Relaxed point defects in SrTe2Tl2 (P-3m1)

Each is one defect in a periodic cell, named by the atoms that it adds and removes. Nearby atoms may have rearranged, and its site needn't be the most stable one. Unless it was free, the lattice is the bulk crystal's, which may come from another functional.

Sr in place of one Te atom (Sr11Te19Tl20, charge +4), relaxed in r2SCAN+rVV10:
50
Lattice="11.5775 -4.0106 0 6.9465 4.0106 -10.0794 4.631 8.0211 10.0794" pbc="T T T"
Te 13.893 2.751 -8.053
Te 9.103 2.888 -7.936
Tl 11.203 0.822 -6.277
Tl 15.881 1.152 -6.15
Tl 11.929 3.846 -6.023
Sr 9.118 5.505 -5.861
Tl 9.111 2.419 -3.783
Tl 4.373 2.587 -3.818
Tl 18.251 2.928 -3.846
Tl 11.686 6.826 -3.84
Tl 11.495 -1.428 -3.744
Tl 13.815 2.656 -3.704
Te 9.115 5.392 -2.378
Te 16.194 1.371 -2.117
Te 18.417 5.405 -2.08
Te 13.89 5.456 -2.143
Te 11.511 9.383 -2.1
Te 11.482 1.305 -1.976
Te 6.703 1.377 -2.02
Te 2.144 1.39 -1.845
Sr 9.012 0.121 -0.175
Sr 11.566 4.146 -0.238
Sr 9.177 8.045 -0.153
Sr 13.957 0.144 -0.148
Sr 16.132 4.017 -0.113
Sr 6.892 4.066 -0.104
Sr 23.022 7.87 -0.117
Sr 13.805 8.104 -0.026
Sr 18.405 8.061 -0.022
Sr 4.484 0.064 0.051
Te 9.364 2.786 1.724
Te 16.1 6.608 1.842
Te 6.906 6.718 1.814
Te 11.484 6.744 1.833
Te 13.773 2.711 1.86
Te 20.745 6.731 1.903
Te 4.441 2.752 2.071
Tl 7.27 1.956 3.718
Tl 18.414 5.297 3.674
Tl 13.714 5.376 3.684
Tl 9.191 5.474 3.654
Tl 4.594 5.583 3.726
Tl 11.503 1.699 3.816
Tl 11.345 9.293 3.757
Tl 13.839 2.802 6.263
Tl 9.281 2.937 6.301
Tl 11.468 6.673 6.287
Tl 6.928 6.81 6.275
Te 13.803 5.398 8.163
Te 9.15 5.464 8.152

Sr in place of one Te atom (Sr11Te19Tl20, charge -2), relaxed in r2SCAN+rVV10:
50
Lattice="11.5775 -4.0106 0 6.9465 4.0106 -10.0794 4.631 8.0211 10.0794" pbc="T T T"
Te 14.17 2.777 -8.315
Te 9.321 2.769 -8.067
Sr 17.177 3.399 -6.886
Tl 8.613 5.741 -6.917
Tl 11.884 1.28 -6.257
Tl 15.317 0.731 -5.962
Tl 9.201 2.795 -3.979
Tl 11.846 -1.262 -3.948
Tl 18.707 2.556 -3.93
Tl 4.712 2.789 -3.816
Tl 11.441 6.64 -3.797
Tl 14.197 2.822 -3.733
Tl 16.252 6.578 -3.73
Te 6.848 1.3 -2.058
Te 11.707 1.455 -2.146
Te 2.344 1.31 -1.974
Te 18.587 5.312 -1.957
Te 16.223 1.304 -1.855
Te 9.25 5.265 -1.892
Te 13.878 5.401 -1.857
Te 11.659 9.282 -1.843
Sr 9.292 0.088 -0.494
Sr 13.854 -0.035 -0.056
Sr 18.625 8.008 -0.069
Sr 0.062 -0.008 0.002
Sr 4.638 -0.032 -0.015
Sr 6.94 3.924 0.039
Sr 11.646 3.984 0.033
Sr 16.286 4.016 0.046
Sr 9.274 7.936 0.052
Sr 13.962 8.021 0.145
Te 9.366 2.425 1.887
Te 13.982 2.591 1.933
Te 16.364 6.728 1.943
Te 20.904 6.651 1.895
Te 4.573 2.616 1.964
Te 6.996 6.564 1.959
Te 11.616 6.633 2.03
Tl 6.815 1.348 3.786
Tl 9.441 5.098 3.831
Tl 4.673 5.27 3.771
Tl 18.569 5.418 3.793
Tl 11.622 9.434 3.772
Tl 13.796 5.151 3.902
Tl 11.782 2.217 4.257
Tl 11.585 6.412 6.212
Tl 6.973 6.644 6.276
Tl 14.055 2.556 6.369
Te 14.028 5.306 8.031
Te 9.259 5.29 8.134

Sr in place of one Te atom (Sr11Te19Tl20, charge +3, atomic moments summing to 0.2 μB), relaxed in r2SCAN+rVV10:
50
Lattice="11.5775 -4.0106 0 6.9465 4.0106 -10.0794 4.631 8.0211 10.0794" pbc="T T T"
Te 13.848 2.77 -7.976
Te 9.147 2.87 -7.937
Tl 16.233 1.368 -6.372
Tl 11.347 0.878 -6.292
Sr 8.856 5.66 -6.098
Tl 11.775 3.986 -5.948
Tl 11.63 6.872 -3.851
Tl 9.108 2.46 -3.795
Tl 4.408 2.644 -3.825
Tl 13.835 2.578 -3.772
Tl 11.476 -1.435 -3.739
Tl 18.217 2.926 -3.733
Te 9.121 5.397 -2.363
Te 13.879 5.439 -2.193
Te 11.463 1.296 -1.987
Te 16.139 1.333 -2.022
Te 6.749 1.366 -1.989
Te 18.408 5.439 -1.981
Te 11.497 9.431 -2.049
Te 2.167 1.389 -1.861
Sr 11.564 4.14 -0.266
Sr 9.054 0.073 -0.105
Sr 13.856 0.108 -0.073
Sr 16.104 4.016 -0.1
Sr 6.902 4.061 -0.097
Sr 9.177 8.053 -0.131
Sr 13.808 8.091 -0.054
Sr 4.51 0.057 0.03
Sr 23.033 7.948 -0.05
Sr 18.405 8.081 0.033
Te 9.38 2.782 1.736
Te 6.905 6.718 1.835
Te 11.491 6.735 1.821
Te 13.764 2.737 1.875
Te 16.085 6.612 1.861
Te 20.751 6.724 1.942
Te 4.456 2.745 2.06
Tl 11.508 1.278 3.561
Tl 7.282 1.904 3.716
Tl 18.418 5.322 3.696
Tl 9.214 5.445 3.662
Tl 13.689 5.365 3.706
Tl 4.579 5.583 3.722
Tl 11.381 9.281 3.756
Tl 13.77 2.761 6.255
Tl 9.35 2.888 6.261
Tl 11.485 6.689 6.307
Tl 6.914 6.799 6.295
Te 9.165 5.442 8.141
Te 13.785 5.374 8.168

Sr in place of one Te atom (Sr11Te19Tl20, charge -1, atomic moments summing to 0.3 μB), relaxed in r2SCAN+rVV10:
50
Lattice="11.5775 -4.0106 0 6.9465 4.0106 -10.0794 4.631 8.0211 10.0794" pbc="T T T"
Sr 7.023 3.991 -10.068
Te 14.165 2.768 -8.316
Te 9.329 2.794 -8.004
Sr 17.15 3.439 -6.854
Tl 8.691 5.82 -6.86
Tl 11.855 1.324 -6.312
Tl 15.28 0.698 -5.987
Tl 11.741 -1.319 -3.932
Tl 18.712 2.634 -3.881
Tl 9.228 2.751 -3.932
Tl 4.665 2.708 -3.764
Tl 11.497 6.659 -3.777
Tl 14.18 2.883 -3.74
Tl 16.239 6.583 -3.733
Te 11.7 1.439 -2.162
Te 6.86 1.307 -2.053
Te 2.333 1.314 -1.986
Te 18.595 5.287 -1.979
Te 16.225 1.32 -1.906
Te 9.263 5.269 -1.922
Te 13.881 5.405 -1.841
Te 11.676 9.284 -1.837
Sr 9.293 0.082 -0.483
Sr 13.872 -0.006 -0.095
Sr 18.629 7.998 -0.086
Sr 4.637 -0.036 -0.021
Sr 6.95 3.952 0.015
Sr 11.64 3.977 0.03
Sr 16.281 4.016 0.048
Sr 9.29 7.93 0.042
Sr 13.972 8.026 0.17
Te 9.35 2.433 1.888
Te 4.576 2.641 1.91
Te 13.976 2.587 1.929
Te 20.916 6.651 1.897
Te 6.997 6.586 1.972
Te 11.616 6.627 2.032
Te 16.386 6.727 1.951
Tl 18.587 5.326 3.749
Tl 6.799 1.372 3.759
Tl 9.447 5.096 3.845
Tl 4.651 5.253 3.771
Tl 11.599 9.371 3.778
Tl 13.785 5.147 3.893
Tl 11.781 2.249 4.258
Tl 11.584 6.399 6.215
Tl 6.983 6.622 6.274
Tl 14.072 2.54 6.36
Te 14.037 5.293 8.038
Te 9.257 5.284 8.139

Tl in place of one Te atom (Sr10Te19Tl21, charge +1), relaxed in r2SCAN+rVV10:
50
Lattice="11.5775 -4.0106 0 6.9465 4.0106 -10.0794 4.631 8.0211 10.0794" pbc="T T T"
Te 13.865 2.728 -8.073
Te 9.157 2.791 -8.113
Tl 8.254 5.946 -7.085
Tl 16.406 1.554 -6.531
Tl 11.538 1.291 -6.28
Tl 10.655 4.57 -5.784
Tl 11.479 -1.335 -3.786
Tl 13.77 2.723 -3.846
Tl 18.612 2.721 -3.756
Tl 4.49 2.754 -3.847
Tl 16.247 6.689 -3.792
Tl 9.115 2.617 -3.686
Tl 11.556 6.832 -3.68
Te 16.189 1.402 -2.062
Te 11.495 1.323 -1.96
Te 2.212 1.38 -1.955
Te 6.769 1.379 -1.97
Te 9.236 5.352 -1.961
Te 13.876 5.389 -2.012
Te 18.495 5.374 -1.942
Te 11.481 9.443 -1.937
Sr 13.93 0.092 -0.168
Sr 9.086 0.074 -0.097
Sr 4.533 0.013 -0.007
Sr 16.17 4.017 -0.016
Sr 6.891 4.064 -0.009
Sr 11.585 4.056 -0.034
Sr 9.206 8.05 0.042
Sr 18.44 8.049 0.018
Sr 13.837 8.055 -0.007
Te 13.824 2.624 1.95
Te 4.502 2.721 1.928
Te 9.311 2.681 1.895
Te 16.139 6.668 1.945
Te 6.905 6.698 1.996
Te 11.556 6.725 1.97
Te 20.811 6.791 1.989
Tl 11.513 1.03 3.492
Tl 6.988 1.438 3.773
Tl 9.242 5.336 3.756
Tl 13.81 5.325 3.758
Tl 4.552 5.351 3.796
Tl 18.454 5.397 3.759
Tl 11.511 9.4 3.786
Tl 13.784 2.707 6.289
Tl 6.877 6.723 6.301
Tl 11.488 6.721 6.297
Te 9.183 5.367 8.093
Te 13.795 5.395 8.138
Sr 16.118 4.027 10.013

Tl in place of one Te atom (Sr10Te19Tl21, charge +3), relaxed in r2SCAN+rVV10:
50
Lattice="11.5775 -4.0106 0 6.9465 4.0106 -10.0794 4.631 8.0211 10.0794" pbc="T T T"
Te 9.168 2.773 -8.067
Te 13.846 2.747 -7.95
Tl 11.44 0.97 -6.256
Tl 16.123 1.327 -6.168
Tl 11.259 4.203 -5.996
Tl 18.669 2.792 -3.873
Tl 13.755 2.676 -3.783
Tl 11.512 6.731 -3.814
Tl 4.298 2.593 -3.686
Tl 9.14 2.662 -3.736
Tl 16.266 6.79 -3.748
Tl 11.562 -1.355 -3.629
Te 16.273 1.417 -2.17
Te 13.868 5.396 -2.099
Te 11.458 9.332 -2.059
Te 6.756 1.376 -2.024
Te 9.219 5.374 -2.019
Te 18.496 5.391 -1.982
Te 11.462 1.349 -1.903
Te 2.079 1.422 -1.539
Sr 14.027 0.336 -0.179
Sr 9.025 0.097 -0.099
Sr 16.18 4.038 -0.09
Sr 6.917 4.066 -0.075
Sr 11.589 4.131 -0.065
Sr 22.883 7.768 -0.085
Sr 13.801 8.029 -0.058
Sr 4.606 -0.014 0.013
Sr 9.168 8.017 0.02
Sr 18.425 8.066 0.033
Te 9.341 2.725 1.853
Te 6.861 6.674 1.941
Te 16.115 6.65 1.881
Te 4.514 2.737 1.989
Te 13.841 2.746 1.988
Te 11.534 6.766 1.98
Tl 1.518 1.818 2.092
Te 20.706 6.736 2.073
Tl 9.192 5.412 3.747
Tl 11.553 1.44 3.758
Tl 7.231 1.644 3.806
Tl 18.335 5.286 3.766
Tl 13.809 5.43 3.791
Tl 4.573 5.453 3.838
Tl 11.446 9.383 3.852
Tl 13.795 2.776 6.299
Tl 11.475 6.672 6.295
Tl 6.872 6.869 6.429
Te 9.157 5.391 8.124
Te 13.798 5.408 8.174

Tl in place of one Te atom (Sr10Te19Tl21, charge -1, atomic moments summing to 0.7 μB), relaxed in r2SCAN+rVV10:
50
Lattice="11.5775 -4.0106 0 6.9465 4.0106 -10.0794 4.631 8.0211 10.0794" pbc="T T T"
Te 9.244 2.684 -8.164
Te 13.905 2.713 -8.207
Tl 18.413 2.473 -7.405
Tl 11.658 1.451 -6.318
Tl 15.781 1.114 -6.171
Tl 9.559 5.242 -6.19
Tl 18.499 2.633 -3.882
Tl 11.606 -1.304 -3.837
Tl 9.278 2.616 -3.8
Tl 4.639 2.724 -3.794
Tl 13.919 2.657 -3.804
Tl 11.607 6.634 -3.811
Tl 16.217 6.661 -3.842
Te 11.617 1.31 -1.967
Te 2.279 1.385 -1.967
Te 9.276 5.304 -2.01
Te 18.509 5.347 -2.011
Te 11.572 9.388 -1.988
Te 6.942 1.308 -1.905
Te 16.178 1.317 -1.918
Te 13.887 5.376 -1.944
Sr 9.261 7.995 -0.065
Sr 4.605 0.002 -0.035
Sr 9.303 -0.009 0.002
Sr 6.984 4.025 -0.006
Sr 11.608 4.007 -0.021
Sr 16.233 4.03 -0.006
Sr 13.894 8.038 -0.025
Sr 18.509 8.026 -0.05
Sr 13.882 -0.015 0.062
Te 4.68 2.684 1.924
Te 9.322 2.656 1.925
Te 13.934 2.68 1.949
Te 11.583 6.694 1.937
Te 20.865 6.668 1.86
Te 6.98 6.712 1.964
Te 16.229 6.721 1.961
Tl 6.923 1.309 3.745
Tl 9.289 5.31 3.74
Tl 13.875 5.347 3.738
Tl 11.564 9.393 3.736
Tl 4.655 5.34 3.751
Tl 18.587 5.507 3.755
Tl 11.6 1.439 3.852
Tl 13.863 2.692 6.254
Tl 6.93 6.73 6.273
Tl 11.587 6.728 6.299
Te 9.241 5.352 8.047
Te 13.885 5.364 8.1
Sr 16.203 4.011 10.052

Tl in place of one Te atom (Sr10Te19Tl21, charge -3), relaxed in r2SCAN+rVV10:
50
Lattice="11.5775 -4.0106 0 6.9465 4.0106 -10.0794 4.631 8.0211 10.0794" pbc="T T T"
Sr 18.521 0.063 -9.959
Te 13.934 2.712 -8.199
Te 9.287 2.667 -8.138
Tl 11.709 1.477 -6.283
Tl 15.962 1.187 -6.178
Tl 9.469 5.267 -6.137
Tl 18.444 2.62 -3.889
Tl 9.348 2.704 -3.883
Tl 16.282 6.636 -3.893
Tl 11.602 -1.327 -3.834
Tl 13.958 2.66 -3.834
Tl 4.59 2.753 -3.803
Tl 11.562 6.635 -3.812
Te 11.608 1.33 -2.013
Te 9.261 5.314 -1.977
Te 18.523 5.358 -1.984
Te 6.961 1.32 -1.887
Te 16.1 1.289 -1.867
Te 2.257 1.354 -1.942
Te 13.84 5.372 -1.911
Te 11.602 9.43 -1.866
Sr 4.628 0.002 -0.035
Sr 9.355 -0.018 0.032
Sr 6.94 4.024 -0.002
Sr 11.58 3.996 -0.005
Sr 16.232 4.031 -0.012
Sr 9.273 7.996 -0.046
Sr 13.909 8.023 0.005
Sr 18.522 8.01 -0.008
Sr 13.774 -0.041 0.11
Te 4.608 2.685 1.913
Te 9.256 2.658 1.907
Te 13.954 2.678 1.928
Te 20.859 6.638 1.922
Te 6.997 6.711 1.97
Te 11.585 6.677 1.961
Te 16.233 6.706 1.982
Tl 11.545 -1.347 2.543
Tl 6.777 1.303 3.788
Tl 9.369 5.194 3.794
Tl 13.767 5.228 3.803
Tl 4.665 5.332 3.754
Tl 18.562 5.518 3.8
Tl 11.6 9.387 3.778
Tl 11.586 1.567 3.889
Tl 13.829 2.666 6.203
Tl 6.905 6.68 6.311
Tl 11.607 6.709 6.328
Te 9.262 5.327 8.065
Te 13.885 5.325 8.125

Tl in place of one Te atom (Sr10Te19Tl21, charge +2, atomic moments summing to 0.3 μB), relaxed in r2SCAN+rVV10:
50
Lattice="11.5775 -4.0106 0 6.9465 4.0106 -10.0794 4.631 8.0211 10.0794" pbc="T T T"
Te 13.869 2.733 -8.068
Te 9.136 2.811 -8.096
Tl 8.325 5.904 -7.112
Tl 16.296 1.494 -6.408
Tl 11.519 1.201 -6.328
Tl 10.871 4.433 -5.821
Tl 11.489 -1.329 -3.782
Tl 13.793 2.716 -3.81
Tl 18.662 2.736 -3.774
Tl 4.457 2.754 -3.842
Tl 16.24 6.717 -3.769
Tl 9.105 2.621 -3.691
Tl 11.555 6.807 -3.695
Te 16.229 1.428 -2.084
Te 11.488 1.335 -1.955
Te 6.733 1.391 -2.006
Te 9.234 5.345 -1.956
Te 13.872 5.391 -2.02
Te 11.472 9.417 -1.979
Te 2.202 1.398 -1.937
Te 18.478 5.359 -1.946
Sr 9.036 0.093 -0.153
Sr 13.964 0.133 -0.196
Sr 4.523 0.018 -0.013
Sr 16.163 4.022 -0.012
Sr 6.887 4.067 -0.02
Sr 11.586 4.064 -0.031
Sr 9.201 8.047 0.038
Sr 13.816 8.051 -0.008
Sr 18.444 8.053 0.001
Te 9.301 2.669 1.882
Te 16.142 6.676 1.937
Te 13.813 2.62 1.972
Te 4.477 2.72 1.96
Te 6.897 6.695 1.986
Te 11.547 6.723 1.978
Te 20.814 6.816 1.991
Tl 11.497 1.182 3.619
Tl 7.065 1.479 3.752
Tl 9.223 5.347 3.755
Tl 13.813 5.338 3.767
Tl 4.57 5.383 3.819
Tl 18.462 5.38 3.754
Tl 11.484 9.382 3.802
Tl 13.769 2.714 6.297
Tl 6.887 6.741 6.301
Tl 11.464 6.698 6.292
Te 9.163 5.366 8.111
Te 13.8 5.399 8.122
Sr 16.107 3.983 9.964

Tl in place of one Te atom (Sr10Te19Tl21, charge -2, atomic moments summing to 0.3 μB), relaxed in r2SCAN+rVV10:
50
Lattice="11.5775 -4.0106 0 6.9465 4.0106 -10.0794 4.631 8.0211 10.0794" pbc="T T T"
Sr 6.951 4.042 -9.974
Te 13.917 2.709 -8.213
Te 9.293 2.649 -8.131
Tl 11.705 1.443 -6.298
Tl 15.887 1.171 -6.187
Tl 9.512 5.249 -6.174
Tl 18.479 2.638 -3.947
Tl 16.24 6.635 -3.87
Tl 11.584 -1.332 -3.821
Tl 4.609 2.734 -3.791
Tl 9.293 2.664 -3.828
Tl 13.927 2.672 -3.813
Tl 11.59 6.662 -3.799
Te 11.605 1.318 -1.982
Te 9.251 5.324 -2.002
Te 18.517 5.337 -2.006
Te 6.941 1.313 -1.9
Te 16.15 1.322 -1.915
Te 2.254 1.366 -1.938
Te 13.85 5.367 -1.917
Te 11.59 9.409 -1.876
Sr 4.613 -0.01 -0.041
Sr 9.316 0.003 0.023
Sr 6.95 4.036 -0.01
Sr 11.579 4.006 -0.015
Sr 16.236 4.033 -0.004
Sr 9.255 7.988 -0.036
Sr 13.913 8.016 0.004
Sr 18.514 8.004 -0.025
Sr 13.847 -0.016 0.075
Te 4.644 2.673 1.907
Te 9.263 2.672 1.901
Te 13.947 2.679 1.915
Te 20.848 6.641 1.905
Te 6.974 6.703 1.997
Te 11.586 6.684 1.96
Te 16.242 6.704 1.988
Tl 11.535 -1.336 2.736
Tl 6.853 1.31 3.762
Tl 9.351 5.219 3.785
Tl 13.805 5.245 3.773
Tl 4.635 5.318 3.759
Tl 18.567 5.479 3.788
Tl 11.581 9.389 3.767
Tl 11.579 1.637 3.906
Tl 13.864 2.682 6.239
Tl 6.898 6.688 6.313
Tl 11.612 6.694 6.323
Te 9.255 5.325 8.053
Te 13.902 5.338 8.145

Tl in place of one Sr atom (Sr18Te38Tl39, charge -1), relaxed in r2SCAN+rVV10:
95
Lattice="2.3155 -12.0317 10.0794 -11.5775 4.0106 10.0794 -11.5775 -12.0317 0" pbc="T T T"
Tl -11.576 -12.029 0.004
Te -6.936 -9.353 1.972
Te -11.571 -9.288 2.037
Te -4.627 -5.358 1.952
Te -2.375 -1.369 2.015
Tl -11.589 -14.69 3.746
Tl -13.876 -10.713 3.748
Tl -9.271 -10.704 3.751
Tl -11.571 -6.651 3.776
Tl -6.942 -6.683 3.76
Tl -2.317 -6.677 3.764
Tl -4.661 -2.696 3.764
Tl -11.577 -17.378 6.312
Tl -13.894 -13.367 6.305
Tl -9.264 -13.362 6.303
Tl -4.628 -13.357 6.31
Tl -11.578 -9.352 6.304
Tl -6.941 -9.353 6.31
Tl -16.205 -9.348 6.312
Tl -2.346 -9.338 6.31
Tl -4.618 -5.352 6.323
Tl -13.901 -5.346 6.324
Tl -9.255 -5.336 6.324
Tl -6.953 -1.326 6.319
Te -9.264 -18.719 8.114
Te -11.577 -14.707 8.122
Te -6.947 -14.708 8.116
Te -18.523 -10.687 8.116
Te -13.895 -10.696 8.124
Te -9.261 -10.689 8.126
Te -4.642 -10.696 8.13
Te -0.056 -10.662 8.053
Te -16.2 -6.69 8.131
Te -11.578 -6.681 8.125
Te -6.944 -6.683 8.127
Te -2.306 -6.682 8.133
Te -13.908 -2.678 8.128
Te -9.257 -2.671 8.133
Te -4.634 -2.675 8.124
Sr -11.552 -20.095 10.085
Sr -6.961 -20.086 10.084
Sr -9.258 -16.054 10.078
Sr -13.889 -16.048 10.077
Sr -4.623 -16.04 10.079
Sr -16.217 -12.028 10.08
Sr -11.577 -12.034 10.077
Sr -6.944 -12.034 10.077
Sr -2.28 -12.035 10.072
Sr -18.56 -8.018 10.089
Sr -13.895 -8.019 10.082
Sr -9.262 -8.019 10.082
Sr -4.62 -8.025 10.079
Sr -16.215 -4.012 10.079
Sr -11.58 -3.999 10.079
Sr -6.949 -4.005 10.082
Sr -13.876 0.034 10.073
Sr -9.285 0.043 10.077
Te -16.204 -17.377 12.035
Te -11.581 -17.381 12.027
Te -6.931 -17.374 12.028
Te -18.531 -13.372 12.028
Te -13.894 -13.37 12.032
Te -9.261 -13.372 12.033
Te -4.639 -13.363 12.03
Te -16.197 -9.356 12.029
Te -11.577 -9.364 12.033
Te -6.944 -9.357 12.035
Te -2.315 -9.366 12.044
Te -13.892 -5.344 12.043
Te -9.263 -5.346 12.037
Te -11.574 -1.336 12.043
Te -20.779 -9.393 12.113
Tl -13.884 -18.726 13.84
Tl -16.219 -14.701 13.837
Tl -11.582 -14.716 13.837
Tl -6.939 -14.709 13.835
Tl -13.897 -10.699 13.849
Tl -4.633 -10.704 13.847
Tl -16.211 -6.694 13.849
Tl -9.263 -2.676 13.847
Tl -18.488 -10.717 13.852
Tl -9.26 -10.702 13.855
Tl -11.576 -6.691 13.856
Tl -6.945 -6.685 13.854
Tl -16.175 -17.357 16.395
Tl -18.521 -13.376 16.394
Tl -13.896 -13.368 16.398
Tl -9.265 -13.398 16.384
Tl -11.564 -9.347 16.409
Tl -6.96 -9.339 16.41
Tl -9.25 -5.367 16.412
Te -18.462 -18.682 18.143
Te -9.264 -10.762 18.123
Te -16.21 -14.694 18.206
Te -13.903 -10.698 18.186
